Relaxed structures from a DFT study of CH3NCH adsorbed on Cu(111)

They can include metastable forms and reference structures, such as a clean host or a free molecule. Learned potentials proposed many of the starting structures, and made any amorphous part.

A slab (C2Cu64H4N), relaxed in rev-vdW-DF2 with the first 32 atoms held:
71
Lattice="10.2041 0 0 -5.102 8.837 0 0 0 22.5" pbc="T T F"
Cu 1.276 0.736 6
Cu 3.826 0.736 6
Cu 6.378 0.736 6
Cu 8.929 0.736 6
Cu 0 2.946 6
Cu 2.551 2.946 6
Cu 5.102 2.946 6
Cu 7.653 2.946 6
Cu -1.276 5.155 6
Cu 1.275 5.155 6
Cu 3.826 5.155 6
Cu 6.378 5.155 6
Cu -2.551 7.364 6
Cu 0 7.364 6
Cu 2.551 7.364 6
Cu 5.102 7.364 6
Cu 0 0 8.083
Cu 2.551 0 8.083
Cu 5.102 0 8.083
Cu 7.653 0 8.083
Cu -1.276 2.209 8.083
Cu 1.275 2.209 8.083
Cu 3.826 2.209 8.083
Cu 6.378 2.209 8.083
Cu -2.551 4.418 8.083
Cu 0 4.418 8.083
Cu 2.551 4.418 8.083
Cu 5.102 4.418 8.083
Cu -3.827 6.628 8.083
Cu -1.276 6.628 8.083
Cu 1.276 6.628 8.083
Cu 3.826 6.628 8.083
Cu -0.037 1.486 10.143
Cu 5.077 1.494 10.148
Cu -1.307 3.696 10.134
Cu 1.248 3.703 10.144
Cu 3.802 3.703 10.146
Cu 2.514 5.915 10.136
Cu -3.861 8.113 10.139
Cu -1.302 8.118 10.143
Cu 1.24 8.117 10.139
Cu 3.783 8.115 10.131
Cu 2.522 1.491 10.15
Cu 7.617 1.511 10.169
Cu 6.364 3.715 10.194
Cu -2.585 5.891 10.182
Cu -0.052 5.898 10.171
Cu 5.087 5.899 10.175
Cu 6.335 0.746 12.203
Cu 8.897 0.733 12.198
Cu 1.245 0.758 12.215
Cu 3.795 0.759 12.217
Cu 0.013 2.944 12.183
Cu 2.523 2.965 12.218
Cu 5.05 2.952 12.187
Cu 1.24 5.176 12.212
Cu 3.742 5.18 12.198
Cu -2.583 7.428 12.17
Cu -0.045 7.378 12.206
Cu 2.496 7.387 12.211
Cu 5.033 7.429 12.193
Cu 7.679 2.914 12.274
Cu -1.28 5.132 12.26
Cu 6.239 5.265 12.306
C -2.257 3.998 13.907
N 7.046 4.927 14.081
H -1.676 3.689 14.798
H -3.214 6.653 15.261
C 6.812 5.571 15.364
H 5.756 5.436 15.644
H -2.737 5.155 16.146

A slab (C2Cu64H4N), relaxed in rev-vdW-DF2 with the first 32 atoms held:
71
Lattice="10.2041 0 0 -5.102 8.837 0 0 0 22.5" pbc="T T F"
Cu 1.276 0.736 6
Cu 3.826 0.736 6
Cu 6.378 0.736 6
Cu 8.929 0.736 6
Cu 0 2.946 6
Cu 2.551 2.946 6
Cu 5.102 2.946 6
Cu 7.653 2.946 6
Cu -1.276 5.155 6
Cu 1.275 5.155 6
Cu 3.826 5.155 6
Cu 6.378 5.155 6
Cu -2.551 7.364 6
Cu 0 7.364 6
Cu 2.551 7.364 6
Cu 5.102 7.364 6
Cu 0 0 8.083
Cu 2.551 0 8.083
Cu 5.102 0 8.083
Cu 7.653 0 8.083
Cu -1.276 2.209 8.083
Cu 1.275 2.209 8.083
Cu 3.826 2.209 8.083
Cu 6.378 2.209 8.083
Cu -2.551 4.418 8.083
Cu 0 4.418 8.083
Cu 2.551 4.418 8.083
Cu 5.102 4.418 8.083
Cu -3.827 6.628 8.083
Cu -1.276 6.628 8.083
Cu 1.276 6.628 8.083
Cu 3.826 6.628 8.083
Cu -0.033 1.488 10.149
Cu 2.526 1.49 10.149
Cu 7.618 1.491 10.144
Cu -1.311 3.701 10.145
Cu 1.242 3.699 10.145
Cu 3.798 3.699 10.139
Cu -0.024 5.912 10.138
Cu -3.851 8.116 10.14
Cu -1.296 8.114 10.132
Cu 1.247 8.117 10.142
Cu 3.793 8.116 10.139
Cu 5.068 1.507 10.169
Cu 6.331 3.713 10.187
Cu -2.597 5.902 10.171
Cu 2.54 5.896 10.171
Cu 5.074 5.893 10.178
Cu 3.778 0.728 12.2
Cu 6.344 0.75 12.206
Cu 1.229 0.761 12.215
Cu 8.882 0.758 12.218
Cu 2.464 2.944 12.19
Cu -0.046 2.965 12.215
Cu 7.633 2.951 12.186
Cu -1.269 5.18 12.197
Cu 1.235 5.177 12.217
Cu -2.561 7.427 12.194
Cu -0.023 7.386 12.21
Cu 2.519 7.379 12.207
Cu 5.063 7.432 12.169
Cu 4.993 2.912 12.27
Cu 3.762 5.138 12.267
Cu 6.437 5.263 12.29
C 4.752 3.984 13.913
N 5.643 4.921 14.07
H 4.186 3.67 14.813
H 5.711 6.655 15.238
C 5.898 5.575 15.343
H 6.96 5.448 15.604
H 5.26 5.159 16.14

A slab (C2Cu64H4N), relaxed in rev-vdW-DF2 with the first 32 atoms held:
71
Lattice="10.2041 0 0 -5.102 8.837 0 0 0 22.5" pbc="T T F"
Cu 1.276 0.736 6
Cu 3.826 0.736 6
Cu 6.378 0.736 6
Cu 8.929 0.736 6
Cu 0 2.946 6
Cu 2.551 2.946 6
Cu 5.102 2.946 6
Cu 7.653 2.946 6
Cu -1.276 5.155 6
Cu 1.275 5.155 6
Cu 3.826 5.155 6
Cu 6.378 5.155 6
Cu -2.551 7.364 6
Cu 0 7.364 6
Cu 2.551 7.364 6
Cu 5.102 7.364 6
Cu 0 0 8.083
Cu 2.551 0 8.083
Cu 5.102 0 8.083
Cu 7.653 0 8.083
Cu -1.276 2.209 8.083
Cu 1.275 2.209 8.083
Cu 3.826 2.209 8.083
Cu 6.378 2.209 8.083
Cu -2.551 4.418 8.083
Cu 0 4.418 8.083
Cu 2.551 4.418 8.083
Cu 5.102 4.418 8.083
Cu -3.827 6.628 8.083
Cu -1.276 6.628 8.083
Cu 1.276 6.628 8.083
Cu 3.826 6.628 8.083
Cu -0.035 1.491 10.144
Cu 2.517 1.488 10.149
Cu 5.077 1.49 10.149
Cu 1.24 3.701 10.145
Cu 3.793 3.699 10.145
Cu 6.348 3.698 10.138
Cu 2.527 5.912 10.138
Cu -3.86 8.116 10.14
Cu -1.3 8.116 10.14
Cu 1.255 8.114 10.132
Cu 3.798 8.118 10.142
Cu 7.619 1.507 10.169
Cu -1.323 3.713 10.187
Cu -2.579 5.893 10.178
Cu -0.047 5.902 10.171
Cu 5.091 5.896 10.171
Cu 6.329 0.729 12.2
Cu 1.229 0.758 12.218
Cu 3.779 0.761 12.215
Cu 8.894 0.751 12.206
Cu 5.013 2.943 12.19
Cu -0.02 2.951 12.186
Cu 2.504 2.965 12.216
Cu 1.282 5.18 12.197
Cu 3.785 5.177 12.216
Cu -2.591 7.432 12.17
Cu -0.011 7.427 12.194
Cu 2.527 7.386 12.21
Cu 5.07 7.379 12.207
Cu 7.542 2.914 12.269
Cu 6.311 5.137 12.267
Cu -1.215 5.263 12.289
C 7.295 3.993 13.911
N -2.007 4.919 14.07
H 6.729 3.678 14.81
H -1.903 6.644 15.249
C -1.738 5.56 15.348
H -0.679 5.409 15.606
H -2.383 5.152 16.143

A slab (C2Cu64H4N), relaxed in rev-vdW-DF2 with the first 32 atoms held:
71
Lattice="10.2041 0 0 -5.102 8.837 0 0 0 22.5" pbc="T T F"
Cu 1.276 0.736 6
Cu 3.826 0.736 6
Cu 6.378 0.736 6
Cu 8.929 0.736 6
Cu 0 2.946 6
Cu 2.551 2.946 6
Cu 5.102 2.946 6
Cu 7.653 2.946 6
Cu -1.276 5.155 6
Cu 1.275 5.155 6
Cu 3.826 5.155 6
Cu 6.378 5.155 6
Cu -2.551 7.364 6
Cu 0 7.364 6
Cu 2.551 7.364 6
Cu 5.102 7.364 6
Cu 0 0 8.083
Cu 2.551 0 8.083
Cu 5.102 0 8.083
Cu 7.653 0 8.083
Cu -1.276 2.209 8.083
Cu 1.275 2.209 8.083
Cu 3.826 2.209 8.083
Cu 6.378 2.209 8.083
Cu -2.551 4.418 8.083
Cu 0 4.418 8.083
Cu 2.551 4.418 8.083
Cu 5.102 4.418 8.083
Cu -3.827 6.628 8.083
Cu -1.276 6.628 8.083
Cu 1.276 6.628 8.083
Cu 3.826 6.628 8.083
Cu -0.033 1.487 10.149
Cu 2.526 1.489 10.149
Cu 7.618 1.491 10.144
Cu -1.311 3.701 10.145
Cu 1.242 3.699 10.145
Cu 3.797 3.698 10.138
Cu -0.024 5.912 10.138
Cu -3.851 8.115 10.14
Cu -1.296 8.114 10.132
Cu 1.247 8.117 10.142
Cu 3.793 8.116 10.14
Cu 5.068 1.507 10.169
Cu 6.331 3.713 10.186
Cu -2.597 5.902 10.171
Cu 2.541 5.895 10.172
Cu 5.074 5.893 10.179
Cu 3.778 0.729 12.2
Cu 1.228 0.76 12.215
Cu 6.343 0.75 12.206
Cu 8.882 0.757 12.218
Cu 2.463 2.943 12.189
Cu -0.046 2.965 12.216
Cu 7.633 2.95 12.186
Cu -1.268 5.18 12.197
Cu 1.235 5.176 12.217
Cu -2.561 7.426 12.194
Cu -0.023 7.386 12.21
Cu 2.519 7.378 12.207
Cu 5.063 7.431 12.17
Cu 4.991 2.913 12.269
Cu 3.761 5.136 12.268
Cu 6.439 5.262 12.29
C 4.745 3.993 13.91
N 5.653 4.913 14.072
H 4.178 3.679 14.809
H 5.768 6.632 15.258
C 5.928 5.546 15.351
H 6.987 5.389 15.608
H 5.282 5.139 16.146

A slab (C2Cu64H4N), relaxed in rev-vdW-DF2 with the first 32 atoms held:
71
Lattice="10.2041 0 0 -5.102 8.837 0 0 0 22.5" pbc="T T F"
Cu 1.276 0.736 6
Cu 3.826 0.736 6
Cu 6.378 0.736 6
Cu 8.929 0.736 6
Cu 0 2.946 6
Cu 2.551 2.946 6
Cu 5.102 2.946 6
Cu 7.653 2.946 6
Cu -1.276 5.155 6
Cu 1.275 5.155 6
Cu 3.826 5.155 6
Cu 6.378 5.155 6
Cu -2.551 7.364 6
Cu 0 7.364 6
Cu 2.551 7.364 6
Cu 5.102 7.364 6
Cu 0 0 8.083
Cu 2.551 0 8.083
Cu 5.102 0 8.083
Cu 7.653 0 8.083
Cu -1.276 2.209 8.083
Cu 1.275 2.209 8.083
Cu 3.826 2.209 8.083
Cu 6.378 2.209 8.083
Cu -2.551 4.418 8.083
Cu 0 4.418 8.083
Cu 2.551 4.418 8.083
Cu 5.102 4.418 8.083
Cu -3.827 6.628 8.083
Cu -1.276 6.628 8.083
Cu 1.276 6.628 8.083
Cu 3.826 6.628 8.083
Cu 2.517 1.488 10.136
Cu 5.074 1.496 10.15
Cu 7.628 1.492 10.147
Cu 3.8 3.702 10.141
Cu 6.354 3.703 10.144
Cu -0.03 5.91 10.136
Cu 5.07 5.907 10.141
Cu -3.863 8.111 10.134
Cu -1.306 8.114 10.145
Cu 1.248 8.12 10.149
Cu 3.798 8.112 10.138
Cu -0.034 1.509 10.172
Cu -1.286 3.707 10.191
Cu 1.229 3.705 10.178
Cu -2.561 5.897 10.167
Cu 2.502 5.901 10.172
Cu 1.259 0.715 12.191
Cu 8.869 0.718 12.197
Cu 3.794 0.763 12.214
Cu 6.339 0.768 12.219
Cu 2.554 2.95 12.167
Cu 5.069 2.975 12.219
Cu 7.593 2.955 12.185
Cu 3.783 5.173 12.205
Cu 6.337 5.178 12.206
Cu -2.607 7.406 12.206
Cu -0.033 7.443 12.191
Cu 2.518 7.392 12.213
Cu 5.059 7.373 12.208
Cu -0.02 2.839 12.299
Cu 1.218 5.237 12.258
Cu -1.321 5.258 12.278
C -0.204 4.964 13.9
N 0.083 3.703 14.072
H -0.163 5.617 14.793
H 1.472 2.708 15.277
C 0.462 3.142 15.359
H -0.229 2.324 15.612
H 0.447 3.909 16.15
